Relaxed structures: In0.0625Al0.9375N/Al0.625Ga0.375N on Al0.625Ga0.375N(10−10)

Each layer is strained to the substrate's lattice, and an alloy is one quasirandom cell.

Bulk In0.0625Al0.9375N, strained in its (10-10) plane (In0.0625Al0.9375N), relaxed in r2SCAN+rVV10:
{"group": "Cm", "cell": {"a": 10.818, "b": 6.264, "c": 10.098, "beta": 90.0}, "sites": [["Al", "2a", 0.1646, 0.5, 0.6209], ["Al", "2a", 0.1649, 0.5, 0.1307], ["Al", "2a", 0.1666, 0, 0.6275], ["Al", "2a", 0.1666, 0, 0.1266], ["Al", "2a", 0.3325, 0, 0.3758], ["Al", "2a", 0.3334, 0.5, 0.377], ["Al", "2a", 0.3345, 0, 0.8776], ["Al", "4b", 0.0828, 0.2519, 0.8777], ["Al", "4b", 0.0838, 0.2487, 0.3758], ["Al", "4b", 0.4175, 0.2474, 0.1307], ["Al", "4b", 0.4177, 0.2469, 0.6208], ["In", "2a", 0.3336, 0.5, 0.8735], ["N", "2a", 0.1536, 0.5, 0.9442], ["N", "2a", 0.1652, 0.5, 0.433], ["N", "2a", 0.1665, 0, 0.9356], ["N", "2a", 0.1665, 0, 0.4383], ["N", "2a", 0.3321, 0, 0.1885], ["N", "2a", 0.3335, 0.5, 0.1863], ["N", "2a", 0.3335, 0.5, 0.6636], ["N", "2a", 0.3341, 0, 0.6865], ["N", "4b", 0.0831, 0.251, 0.6865], ["N", "4b", 0.0841, 0.248, 0.1885], ["N", "4b", 0.4172, 0.248, 0.433], ["N", "4b", 0.423, 0.2304, 0.9442]]}

A superlattice of the two layers (50 Al, 12 Ga, 2 In and 64 N atoms), relaxed in r2SCAN:
128
Lattice="10.098 0 0 0 6.264 0 0 0 21.6624" pbc="T T T"
N 0.566 1.705 0.802
N 0.566 4.559 0.802
Al 3.819 1.586 0.92
N 5.714 1.58 0.948
Al 8.792 1.589 0.901
Al 3.819 4.678 0.92
N 5.714 4.684 0.948
Al 8.792 4.675 0.901
In 1.269 0 1.773
N 3.386 0 1.824
Al 6.296 0 1.825
N 8.224 0 1.8
Al 1.242 3.132 1.784
N 3.165 3.132 1.819
Al 6.306 3.132 1.84
N 8.195 3.132 1.823
Al 3.824 0 3.643
N 5.724 0 3.639
Al 8.784 0 3.627
N 0.65 3.132 3.605
Al 3.762 3.132 3.623
N 5.674 3.132 3.628
Al 8.822 3.132 3.611
N 0.57 0 3.74
Al 1.238 1.557 4.519
N 3.165 1.561 4.52
Al 6.305 1.573 4.515
N 8.197 1.578 4.501
Al 1.238 4.707 4.519
N 3.165 4.703 4.52
Al 6.305 4.691 4.515
N 8.197 4.686 4.501
N 0.567 1.451 6.255
Al 3.824 1.549 6.306
N 5.723 1.556 6.313
Al 8.782 1.55 6.301
Al 3.824 4.715 6.306
N 5.723 4.708 6.313
Al 8.782 4.714 6.301
N 0.567 4.813 6.255
Al 1.237 0 7.207
N 3.164 0 7.2
Al 6.304 0 7.22
N 8.195 0 7.216
N 3.384 3.132 7.213
Al 6.295 3.132 7.217
N 8.225 3.132 7.213
In 1.263 3.132 7.266
N 0.646 0 9.028
Al 3.763 0 9.002
N 5.67 0 9.008
Al 8.82 0 9
Al 3.829 3.132 9.034
N 5.725 3.132 9.031
Al 8.777 3.132 9.039
N 0.559 3.132 9.245
N 8.182 1.548 9.875
N 3.167 1.57 9.895
Al 6.287 1.553 9.909
N 3.167 4.694 9.895
Al 6.287 4.711 9.909
N 8.182 4.716 9.875
Al 1.252 1.551 9.967
Al 1.252 4.713 9.967
Al 3.773 1.565 11.697
N 5.681 1.564 11.704
Ga 8.829 1.56 11.718
Al 3.773 4.699 11.697
N 5.681 4.7 11.704
Ga 8.829 4.704 11.718
N 0.692 1.55 11.761
N 0.692 4.714 11.761
N 3.159 0 12.565
Al 6.283 0 12.595
Al 1.26 3.132 12.629
N 3.156 3.132 12.56
Al 6.286 3.132 12.589
Al 1.266 0 12.651
N 8.176 0 12.664
N 8.182 3.132 12.654
N 0.65 0 14.435
Ga 3.763 0 14.421
N 5.701 0 14.378
Al 8.845 0 14.422
N 0.651 3.132 14.425
Ga 3.76 3.132 14.417
N 5.701 3.132 14.373
Al 8.846 3.132 14.418
Al 1.237 1.566 15.329
Ga 6.316 1.567 15.326
N 8.271 1.567 15.295
Al 1.237 4.699 15.329
Ga 6.316 4.698 15.326
N 8.271 4.697 15.295
N 3.128 1.566 15.368
N 3.128 4.698 15.368
N 0.693 1.563 17.137
Al 3.764 1.564 17.141
N 0.693 4.702 17.137
Al 3.764 4.7 17.141
N 5.669 1.565 17.17
Ga 8.837 1.566 17.153
N 5.669 4.699 17.17
Ga 8.837 4.698 17.153
Al 1.261 0 18.038
N 3.154 0 18.011
Al 6.284 0 18.04
Al 1.264 3.132 18.015
N 3.156 3.132 18.004
Al 6.281 3.132 18.035
N 8.178 0 18.093
N 8.172 3.132 18.086
N 0.651 0 19.836
N 5.697 0 19.824
N 0.646 3.132 19.784
N 5.695 3.132 19.817
Al 8.843 3.132 19.848
Ga 3.752 0 19.869
Al 8.842 0 19.86
Ga 3.753 3.132 19.86
Al 1.217 1.591 20.717
N 8.277 1.569 20.75
Al 1.217 4.673 20.717
N 8.277 4.695 20.75
N 3.118 1.567 20.827
Ga 6.327 1.569 20.76
N 3.118 4.697 20.827
Ga 6.327 4.695 20.76
